Relaxed structures: Pnma Ni2Ge(101) on I-42d AgInSe2(110)

3 cells of Ni2Ge(101) on 2 of AgInSe2(110), with [10-1] along [1-10]; the film is strained by +3.7% and −1.2% in the plane and −1.3% along its normal. The learned potential PET-MAD placed the film on the substrate, for up to three pairs of terminations. DFT then relaxed up to 6 Å on each side of the interface, with the rest of the substrate held and the rest of the film rigid, and the same atoms of each slab alone.

The interface (22 Ag, 36 Ge, 22 In, 72 Ni and 44 Se atoms), relaxed in r2SCAN+rVV10:
196
Lattice="5.1362 6.9808 0 -9.4878 6.9808 0 0 0 50.4" pbc="T T F"
Se -4.614 6.185 7.687
Se 2.698 6.185 7.687
Se 0.02 2.693 8.235
Se -2.156 9.674 8.235
In -2.646 7.216 8.816
In 4.666 7.216 8.816
Ag -4.986 3.939 8.86
Ag 2.326 3.939 8.86
Ag -5.486 6.789 10.065
Ag 1.826 6.789 10.065
In -1.106 3.61 10.367
Se -8.168 6.192 10.359
Se -0.856 6.192 10.359
Se -5.657 9.51 10.442
Se 1.655 9.51 10.442
In -3.282 10.591 10.367
Se 0.095 2.654 12.49
Se -4.672 6.073 12.505
Se 2.64 6.073 12.505
Ag -2.193 6.985 12.514
Ag 5.119 6.985 12.514
Se -2.081 9.635 12.49
In -6.928 10.443 12.511
In 0.384 10.443 12.511
Ag -1.088 3.49 14.675
Se -8.288 6.127 14.698
Se -0.976 6.127 14.698
In -5.832 6.981 14.675
In 1.48 6.981 14.675
Se -5.747 9.58 14.652
Se 1.565 9.58 14.652
Ag -3.264 10.471 14.675
In 0 0 16.842
Ag -4.744 3.49 16.842
Ag 2.568 3.49 16.842
Se -4.632 6.127 16.819
Se 2.68 6.127 16.819
In -2.176 6.981 16.842
Se 0.084 2.599 16.865
Se -2.091 9.58 16.865
Se -3.544 2.636 19.031
In -1.088 3.49 19.008
Se -1.003 6.09 18.985
Ag -5.832 6.981 19.008
Ag 1.48 6.981 19.008
Se -5.72 9.617 19.031
In -3.264 10.471 19.008
Se -3.179 13.07 18.985
Ag 0 0 21.175
Se 0.112 2.636 21.152
In -4.744 3.49 21.175
In 2.568 3.49 21.175
Se -4.659 6.09 21.198
Se 2.653 6.09 21.198
Ag -2.176 6.981 21.175
Se -2.064 9.617 21.152
Ag -1.088 3.49 23.342
In -5.832 6.981 23.342
In 1.48 6.981 23.342
Se -5.747 9.58 23.319
Se 1.565 9.58 23.319
Ag -3.264 10.471 23.342
Se -8.288 6.127 23.365
Se -0.976 6.127 23.365
Ag 2.455 3.603 25.349
Ag -4.808 3.621 25.41
Se 0.081 2.556 25.486
Se -4.665 6.202 25.514
Se 2.625 6.184 25.529
In -2.171 6.976 25.52
Se -2.079 9.566 25.547
In -4.363 13.914 25.519
Se 1.533 9.456 27.462
Se -5.743 9.786 27.512
In -1.196 3.392 27.584
Ag 1.084 6.858 27.611
Se -3.153 13.007 27.638
Ag -5.913 7.234 27.651
In -3.244 10.345 27.748
Se -1.355 5.996 27.814
Se 0.381 2.626 29.548
Ag 4.926 6.843 29.62
Se -5 5.871 29.685
In 0.774 10.164 29.834
In -6.399 10.692 29.873
Se 2.233 6.17 29.99
Se -2.012 9.648 29.986
Ag -0.596 7.054 30.294
Ge -0.373 4.029 31.505
Ge -3.477 6.43 31.472
Ge -6.629 8.587 31.732
Ni 0.304 1.393 31.772
Ni -6.171 6.151 31.791
Ni -2.88 3.765 31.895
Ni 3.724 6.301 31.926
Ni -2.511 10.91 31.944
Ge -3.409 13.045 31.945
Ni 1.042 5.863 32.018
Ni -2.17 8.296 32.015
Ni 0.668 8.742 32.08
Ge 3.014 8.521 32.238
Ni -5.343 10.488 32.153
Ni -1.565 5.719 32.533
Ge -0.205 10.892 32.484
Ni 1.53 3.303 32.766
Ni -4.683 7.934 32.797
Ni -0.977 3.084 33.589
Ge 2.82 4.989 33.643
Ni -4.1 5.499 33.56
Ge -0.326 7.343 33.614
Ni -7.477 7.544 33.628
Ge -3.521 9.693 33.659
Ni -4.281 11.943 33.834
Ni 2.007 7.232 33.946
Ni -0.513 0.548 34.012
Ni -6.761 5.15 34.06
Ni -1.18 9.486 34.066
Ni -3.575 2.948 34.164
Ni 0.407 5.148 34.369
Ni -2.649 7.414 34.387
Ni -5.933 9.655 34.424
Ge -2.145 4.835 34.659
Ge 0.931 2.367 34.763
Ge -5.43 7.044 34.766
Ge -2.084 1.627 35.518
Ge -5.247 3.968 35.543
Ge -8.45 6.251 35.508
Ni 3.567 5.984 35.715
Ni -2.816 10.684 35.747
Ni 0.414 8.317 35.768
Ni -0.69 3.545 36.119
Ni 2.004 3.919 36.144
Ni -3.82 5.85 36.114
Ni -1.138 6.247 36.202
Ni -7.029 8.16 36.158
Ni -4.304 8.558 36.155
Ge 1.232 6.141 36.396
Ge -1.937 8.485 36.397
Ge -5.125 10.784 36.399
Ni -0.117 0.994 36.657
Ni -3.28 3.321 36.657
Ni -6.442 5.648 36.657
Ni 2.41 7.762 37.633
Ni -0.752 10.089 37.633
Ni -3.915 12.416 37.633
Ge 1.059 2.615 37.901
Ge -2.103 4.942 37.901
Ge -5.266 7.269 37.901
Ni 0.252 4.829 38.121
Ni 2.981 5.221 38.13
Ni -2.911 7.156 38.121
Ni -0.181 7.548 38.13
Ni -6.073 9.482 38.121
Ni -3.344 9.875 38.13
Ni -1.282 2.745 38.49
Ni -4.444 5.072 38.49
Ni -7.607 7.399 38.49
Ge 4.373 7.117 38.761
Ge 1.211 9.444 38.761
Ge -1.952 11.771 38.761
Ge 1.347 6.314 39.581
Ge -1.816 8.64 39.581
Ge -4.979 10.967 39.581
Ni 1.899 3.757 39.856
Ni -1.263 6.084 39.856
Ni -4.426 8.411 39.856
Ni 2.744 8.215 40.152
Ni -0.419 10.542 40.152
Ni -3.581 12.869 40.152
Ni 0.254 1.52 40.314
Ni -2.909 3.847 40.314
Ni -6.071 6.174 40.314
Ge -0.52 3.785 40.583
Ge -3.682 6.112 40.583
Ge -6.845 8.439 40.583
Ni 3.37 5.752 40.695
Ni 0.208 8.079 40.695
Ni -2.955 10.405 40.695
Ni 0.691 5.433 41.646
Ni -2.472 7.76 41.646
Ni -5.634 10.086 41.646
Ni -1.514 2.422 42.118
Ni 1.258 2.892 42.084
Ni -4.677 4.749 42.118
Ni -1.904 5.219 42.084
Ni -7.839 7.076 42.118
Ni -5.067 7.546 42.084
Ge 4.493 7.275 42.269
Ge 1.33 9.602 42.269
Ge -1.832 11.929 42.269
Ni 2.071 7.294 42.356
Ni -1.091 9.621 42.356
Ni -4.254 11.948 42.356
Ge 2.644 4.775 42.754
Ge -0.519 7.102 42.754
Ge -3.681 9.428 42.754

The strained slab of Pnma Ni2Ge(101) alone (36 Ge and 72 Ni atoms), relaxed in r2SCAN+rVV10:
108
Lattice="5.1362 6.9808 0 -9.4878 6.9808 0 0 0 25.6" pbc="T T F"
Ge -0.332 4.03 7.206
Ge -3.495 6.357 7.206
Ge -6.657 8.684 7.206
Ni 0.251 1.5 7.572
Ni -2.912 3.827 7.572
Ni -6.074 6.154 7.571
Ge 2.976 8.519 7.565
Ge -0.186 10.846 7.564
Ge -3.349 13.173 7.565
Ni 3.854 6.4 7.789
Ni 0.692 8.727 7.788
Ni -2.471 11.054 7.788
Ni 1.028 5.878 7.852
Ni -2.135 8.205 7.852
Ni -5.297 10.532 7.852
Ni 1.602 3.346 8.332
Ni -1.561 5.673 8.332
Ni -4.724 8 8.332
Ni -1.068 3.019 9.25
Ni -4.231 5.345 9.25
Ni -7.394 7.673 9.25
Ge 2.838 5.023 9.288
Ge -0.325 7.35 9.288
Ge -3.487 9.677 9.288
Ni 2.097 7.327 9.526
Ni -1.065 9.655 9.525
Ni -4.228 11.981 9.526
Ni -0.415 0.593 9.773
Ni -3.578 2.92 9.773
Ni -6.741 5.247 9.773
Ni 0.416 5.046 10.096
Ni -2.747 7.373 10.096
Ni -5.909 9.7 10.096
Ge 0.963 2.467 10.37
Ge -2.2 4.794 10.369
Ge -5.362 7.121 10.369
Ge -2.083 1.637 11.182
Ge -5.246 3.963 11.182
Ge -8.409 6.291 11.182
Ni 3.553 5.997 11.375
Ni 0.39 8.324 11.375
Ni -2.772 10.65 11.375
Ni -0.693 3.528 11.807
Ni 2.03 3.926 11.836
Ni -3.856 5.855 11.807
Ni -1.133 6.253 11.836
Ni -7.018 8.182 11.807
Ni -4.296 8.58 11.836
Ge 1.232 6.155 12.052
Ge -1.931 8.481 12.052
Ge -5.093 10.808 12.052
Ni -0.11 1.003 12.314
Ni -3.273 3.33 12.314
Ni -6.436 5.657 12.314
Ni 2.417 7.771 13.29
Ni -0.745 10.098 13.29
Ni -3.908 12.425 13.29
Ge 1.066 2.623 13.558
Ge -2.096 4.95 13.558
Ge -5.259 7.277 13.558
Ni 0.259 4.837 13.778
Ni 2.988 5.229 13.787
Ni -2.904 7.164 13.778
Ni -0.175 7.556 13.787
Ni -6.066 9.491 13.778
Ni -3.337 9.883 13.787
Ni -1.275 2.753 14.147
Ni -4.438 5.08 14.147
Ni -7.6 7.407 14.147
Ge 4.38 7.125 14.418
Ge 1.218 9.452 14.418
Ge -1.945 11.779 14.418
Ge 1.353 6.322 15.238
Ge -1.809 8.649 15.238
Ge -4.972 10.976 15.238
Ni 1.906 3.766 15.513
Ni -1.257 6.093 15.513
Ni -4.419 8.42 15.513
Ni 2.75 8.223 15.808
Ni -0.412 10.55 15.808
Ni -3.575 12.877 15.808
Ni 0.261 1.529 15.971
Ni -2.902 3.856 15.971
Ni -6.064 6.183 15.971
Ge -0.513 3.793 16.24
Ge -3.675 6.12 16.24
Ge -6.838 8.447 16.24
Ni 3.377 5.76 16.352
Ni 0.214 8.087 16.352
Ni -2.948 10.414 16.352
Ni 0.698 5.441 17.303
Ni -2.465 7.768 17.303
Ni -5.628 10.095 17.303
Ni 1.265 2.901 17.741
Ni -1.897 5.227 17.741
Ni -5.06 7.554 17.741
Ni -1.508 2.43 17.775
Ni -4.67 4.757 17.775
Ni -7.833 7.084 17.775
Ge 4.5 7.284 17.925
Ge 1.337 9.611 17.925
Ge -1.825 11.938 17.925
Ni 2.078 7.303 18.013
Ni -1.085 9.63 18.013
Ni -4.247 11.957 18.013
Ge 2.651 4.783 18.411
Ge -0.512 7.11 18.411
Ge -3.674 9.437 18.411

The interface (22 Ag, 36 Ge, 22 In, 72 Ni and 44 Se atoms), relaxed in r2SCAN+rVV10:
196
Lattice="5.1362 6.9808 0 -9.4878 6.9808 0 0 0 48" pbc="T T F"
Se -4.614 6.185 6.607
Se 2.698 6.185 6.607
Se 0.02 2.693 7.155
Se -2.156 9.674 7.155
In -2.646 7.216 7.737
In 4.666 7.216 7.737
Ag -4.986 3.939 7.78
Ag 2.326 3.939 7.78
Ag -5.486 6.789 8.985
Ag 1.826 6.789 8.985
In -1.106 3.61 9.288
Se -8.168 6.192 9.279
Se -0.856 6.192 9.279
In -3.282 10.591 9.288
Se -5.657 9.51 9.362
Se 1.655 9.51 9.362
Se 0.095 2.654 11.41
Se -4.672 6.073 11.425
Se 2.64 6.073 11.425
Ag -2.193 6.985 11.434
Ag 5.119 6.985 11.434
Se -2.081 9.635 11.41
In -6.928 10.443 11.431
In 0.384 10.443 11.431
Ag -1.088 3.49 13.595
Se -8.288 6.127 13.618
Se -0.976 6.127 13.618
In -5.832 6.981 13.595
In 1.48 6.981 13.595
Se -5.747 9.58 13.572
Se 1.565 9.58 13.572
Ag -3.264 10.471 13.595
Se -4.632 6.127 15.739
Se 2.68 6.127 15.739
In 0 0 15.762
Se 0.084 2.599 15.785
Ag -4.744 3.49 15.762
Ag 2.568 3.49 15.762
In -2.176 6.981 15.762
Se -2.091 9.58 15.785
In -1.088 3.49 17.929
Se -1.003 6.09 17.906
Ag -5.832 6.981 17.929
Ag 1.48 6.981 17.929
In -3.264 10.471 17.929
Se -3.179 13.07 17.906
Se -3.544 2.636 17.952
Se -5.72 9.617 17.952
Ag 0 0 20.095
Se 0.112 2.636 20.072
In -4.744 3.49 20.095
In 2.568 3.49 20.095
Se -4.659 6.09 20.118
Se 2.653 6.09 20.118
Ag -2.176 6.981 20.095
Se -2.064 9.617 20.072
Se -5.747 9.58 22.239
Se 1.565 9.58 22.239
Ag -1.088 3.49 22.262
Se -8.288 6.127 22.285
Se -0.976 6.127 22.285
In -5.832 6.981 22.262
In 1.48 6.981 22.262
Ag -3.264 10.471 22.262
Se 0.262 2.588 24.287
Ag -4.77 3.72 24.336
Se 2.731 6.112 24.383
In -2.178 7.061 24.397
Se -2.046 9.647 24.443
Se -4.67 6.304 24.485
In -9.43 6.98 24.469
Ag -6.763 10.471 24.489
Se -3.434 2.541 26.295
In -1.075 3.569 26.271
Ag 1.227 6.886 26.367
Se -8.168 6.098 26.585
Se -1.248 6.133 26.642
Se -5.607 9.783 26.715
In -3.103 10.451 26.695
Ag -5.659 7.196 26.873
Se 0.451 2.757 28.188
Ag -3.13 7.035 28.588
Se -1.747 9.261 28.634
Se -5.226 5.372 28.743
In -3.939 2.955 28.794
Se 2.134 6.577 28.92
Ag -8.967 7.099 28.874
In -6.4 10.822 28.99
Ge -0.255 3.349 30.5
Ni 3.873 5.963 30.487
Ni 1.065 8.079 30.539
Ni -2.222 10.534 30.553
Ge -6.688 7.931 30.679
Ni 1.325 5.546 30.847
Ge -3.457 5.572 30.811
Ni -1.712 8.039 30.86
Ni -4.839 10.502 31.039
Ni -2.68 3.291 31.138
Ni -1.214 5.355 31.079
Ni -5.864 5.644 31.075
Ni -4.383 7.72 31.075
Ni 1.992 3.071 31.183
Ge -3.372 12.499 31.162
Ni 0.435 1.099 31.294
Ge 3.184 7.954 31.455
Ge -0.192 9.925 31.559
Ge -0.059 6.945 32.279
Ge -3.228 9.292 32.316
Ge 3.091 4.696 32.39
Ni 0.49 4.336 32.791
Ni -2.668 6.713 32.776
Ni -5.821 8.977 32.775
Ni -4.247 4.521 32.932
Ni 4.535 6.473 32.949
Ni -7.398 6.794 32.882
Ni -1.855 11.177 32.933
Ni 1.391 8.783 32.988
Ni -1.048 2.247 33.128
Ge -1.9 4.428 33.249
Ge -5.069 6.733 33.21
Ge 1.297 2.044 33.303
Ni 1.859 6.309 33.539
Ni -1.261 8.636 33.5
Ni -4.438 10.931 33.558
Ni -0.693 6.079 34.425
Ni 2.463 3.72 34.467
Ni -3.866 8.374 34.456
Ge 3.076 7.875 34.746
Ge -0.068 10.229 34.718
Ge -3.217 12.558 34.683
Ni -6.007 5.448 34.941
Ni 0.289 0.771 34.994
Ni -2.858 3.126 34.964
Ni -3.308 5.835 35.007
Ni -6.48 8.151 35.018
Ni -0.127 3.546 35.06
Ni 3.902 5.687 35.324
Ni 0.723 8.031 35.331
Ni -2.414 10.355 35.324
Ge 1.266 5.408 35.626
Ge -1.896 7.735 35.626
Ge -5.059 10.062 35.626
Ge 1.365 2.259 36.438
Ge -1.798 4.586 36.438
Ge -4.961 6.913 36.438
Ni -1.233 1.982 36.738
Ni -4.396 4.308 36.738
Ni -7.559 6.635 36.738
Ni 2.801 4.185 37.05
Ni -0.361 6.512 37.05
Ni 2.326 6.862 37.094
Ni -3.524 8.839 37.05
Ni -0.837 9.189 37.094
Ni -3.999 11.516 37.094
Ge 4.669 6.722 37.386
Ge 1.506 9.049 37.386
Ge -1.656 11.375 37.386
Ni 0.188 3.965 37.584
Ni -2.974 6.292 37.584
Ni -6.137 8.619 37.584
Ni 0.736 1.371 38.481
Ni -2.427 3.698 38.481
Ni -5.59 6.025 38.481
Ge 1.382 5.569 38.855
Ge -1.78 7.896 38.855
Ge -4.943 10.223 38.855
Ni 3.733 5.45 39.122
Ni 0.57 7.777 39.122
Ni 3.231 8.086 39.053
Ni -2.592 10.104 39.122
Ni 0.069 10.413 39.053
Ni -3.094 12.74 39.053
Ni 2.149 3.302 39.268
Ni -1.013 5.628 39.268
Ni -4.176 7.955 39.268
Ge -0.487 3.024 39.672
Ge -3.65 5.351 39.672
Ge -6.812 7.678 39.672
Ni 2.165 6.633 40.884
Ge 4.662 6.711 40.943
Ni -0.998 8.96 40.884
Ge 1.5 9.038 40.943
Ni -4.16 11.287 40.884
Ge -1.663 11.365 40.943
Ni 1.102 1.872 41.027
Ni -2.061 4.199 41.027
Ni 0.646 4.565 40.994
Ni -5.223 6.526 41.027
Ni -2.517 6.891 40.994
Ni -5.679 9.218 40.994
Ni -1.412 1.767 41.376
Ni -4.575 4.094 41.376
Ge 2.905 4.323 41.413
Ni -7.737 6.421 41.376
Ge -0.257 6.65 41.413
Ge -3.42 8.977 41.413

The strained slab of Pnma Ni2Ge(101) alone (36 Ge and 72 Ni atoms), relaxed in r2SCAN+rVV10:
108
Lattice="5.1362 6.9808 0 -9.4878 6.9808 0 0 0 24" pbc="T T F"
Ge -0.291 3.298 6.639
Ge -3.454 5.625 6.639
Ni 4.059 5.897 6.625
Ge -6.616 7.951 6.639
Ni 0.897 8.224 6.625
Ni -2.265 10.551 6.625
Ni 1.986 3.079 7.036
Ni -1.177 5.406 7.036
Ni 1.541 5.784 7.004
Ni -4.34 7.733 7.036
Ni -1.621 8.112 7.004
Ni -4.784 10.439 7.004
Ge 3.099 7.905 7.095
Ge -0.064 10.231 7.097
Ge -3.226 12.558 7.096
Ni 0.482 1.037 7.176
Ni -2.68 3.364 7.176
Ni -5.843 5.691 7.176
Ge 3.138 4.642 8.324
Ge -0.025 6.968 8.324
Ge -3.188 9.295 8.324
Ni 0.485 4.352 8.727
Ni -2.678 6.679 8.727
Ni -5.84 9.006 8.727
Ni -1.092 2.209 8.9
Ni -4.255 4.536 8.9
Ni -7.417 6.863 8.9
Ni 4.543 6.549 8.963
Ni 1.38 8.876 8.963
Ni -1.782 11.203 8.963
Ge 1.264 2.101 9.204
Ge -1.898 4.428 9.204
Ge -5.061 6.755 9.204
Ni 1.91 6.285 9.539
Ni -1.252 8.612 9.539
Ni -4.415 10.939 9.539
Ni 2.465 3.73 10.431
Ni -0.698 6.057 10.432
Ni -3.861 8.384 10.431
Ge 3.114 7.918 10.645
Ge -0.049 10.245 10.645
Ge -3.212 12.572 10.645
Ni 0.323 0.809 10.939
Ni -2.839 3.136 10.939
Ni -6.002 5.463 10.939
Ni -0.149 3.509 10.986
Ni -3.311 5.836 10.985
Ni -6.474 8.163 10.985
Ni 3.916 5.701 11.287
Ni 0.753 8.028 11.287
Ni -2.409 10.355 11.287
Ge 1.269 5.413 11.592
Ge -1.893 7.74 11.592
Ge -5.056 10.067 11.592
Ge 1.368 2.264 12.405
Ge -1.795 4.591 12.405
Ge -4.957 6.918 12.405
Ni -1.23 1.987 12.704
Ni -4.393 4.314 12.704
Ni -7.555 6.641 12.704
Ni 2.804 4.191 13.017
Ni -0.358 6.518 13.017
Ni -3.521 8.845 13.017
Ni 2.329 6.868 13.061
Ni -0.833 9.195 13.061
Ni -3.996 11.521 13.061
Ge 4.672 6.727 13.352
Ge 1.509 9.054 13.352
Ge -1.653 11.381 13.352
Ni 0.192 3.97 13.55
Ni -2.971 6.297 13.55
Ni -6.133 8.624 13.55
Ni 0.739 1.377 14.447
Ni -2.424 3.704 14.447
Ni -5.587 6.031 14.447
Ge 1.386 5.575 14.821
Ge -1.777 7.902 14.821
Ge -4.939 10.229 14.821
Ni 3.234 8.091 15.019
Ni 0.072 10.418 15.019
Ni -3.091 12.745 15.019
Ni 3.736 5.456 15.089
Ni 0.574 7.783 15.089
Ni -2.589 10.11 15.089
Ni 2.153 3.307 15.234
Ni -1.01 5.634 15.234
Ni -4.173 7.961 15.234
Ge -0.484 3.03 15.639
Ge -3.646 5.357 15.639
Ge -6.809 7.684 15.639
Ni 2.168 6.638 16.851
Ge 4.666 6.717 16.909
Ni -0.995 8.965 16.851
Ge 1.503 9.044 16.909
Ni -4.157 11.292 16.851
Ge -1.66 11.371 16.909
Ni 1.105 1.878 16.993
Ni -2.058 4.205 16.993
Ni 0.649 4.57 16.96
Ni -5.22 6.532 16.993
Ni -2.513 6.897 16.96
Ni -5.676 9.224 16.96
Ni -1.409 1.773 17.343
Ni -4.571 4.1 17.343
Ni -7.734 6.427 17.343
Ge 2.909 4.329 17.379
Ge -0.254 6.655 17.379
Ge -3.417 8.982 17.379
